Computed properties of Na2AgCuI4 (P-42m)

Na2AgCuI4 was modelled from Na3CuBr4 (P-43m; itself a randomly generated crystal) by replacing Br by I, then replacing 33.3% of the Na by Ag in an ordered pattern.

How was it computed?
Our DFT code relaxed the cell in PBE, with our DFT code's soft PAW datasets, plane waves to 420 eV, Gaussian smearing of 0.02 eV. That geometry also served for the hybrid B3LYP (VASP). A copy was also relaxed with the machine-learned potential PET-MAD-S 1.6.

Spin-orbit coupling is left out of the properties listed below, though the crystal holds I. The formation energy's elemental references include the I2 molecule.

What does the calculation predict?
Property | Method and value
Band gap (eV) | PBE gives 1.76, B3LYP gives 3.48
Formation energy (eV/atom) | PBE gives −0.797, PET-MAD-S 1.6 gives −0.924
Volume per atom (Å³) | PBE gives 38.16, PET-MAD-S 1.6 gives 36.62
Mean static permittivity | PBE gives 5.8
Bulk modulus (GPa) | PBE gives 18, PET-MAD-S 1.6 gives 20
Harmonic-mean electron mass (m_e) | PBE gives 0.264

In PBE the gap is direct; the valence edge is mainly Cu d and I p.

What is known of its stability?
At 0 K, PBE finds no imaginary vibration at the zone centre.

Where are the atoms?
{"space_group": "P-42m (No. 111)", "abc_angstrom": [6.646, 6.646, 6.911], "angles": [90, 90, 90], "sites": [["Ag", "1c", 0, 0, 0.5], ["Na", "2e", 0, 0.5, 0], ["Cu", "1b", 0.5, 0.5, 0.5], ["I", "4n", 0.2648, 0.2648, 0.2863]]}

Na has 4 I at 3.07 Å; Cu has 4 I at 2.66 Å; Ag has 4 I at 2.89 Å.

Computing times, on virtual CPUs of a shared Intel Xeon (Granite Rapids) server
Method | k-points | One run
PBE (our DFT code) | 4×4×4 | 86 s on 1 CPU
r2SCAN (our DFT code) | 4×4×4 | 3.4 min on 1 CPU
B3LYP (VASP) | 2×2×2 | not given
PET-MAD-S 1.6 | n/a | under 1 s on 1 CPU
One run is the wall time to compute the 8-atom cell from scratch, at fixed geometry with those k-points, plus any analysis of its bands, orbitals and charges, which differs between methods.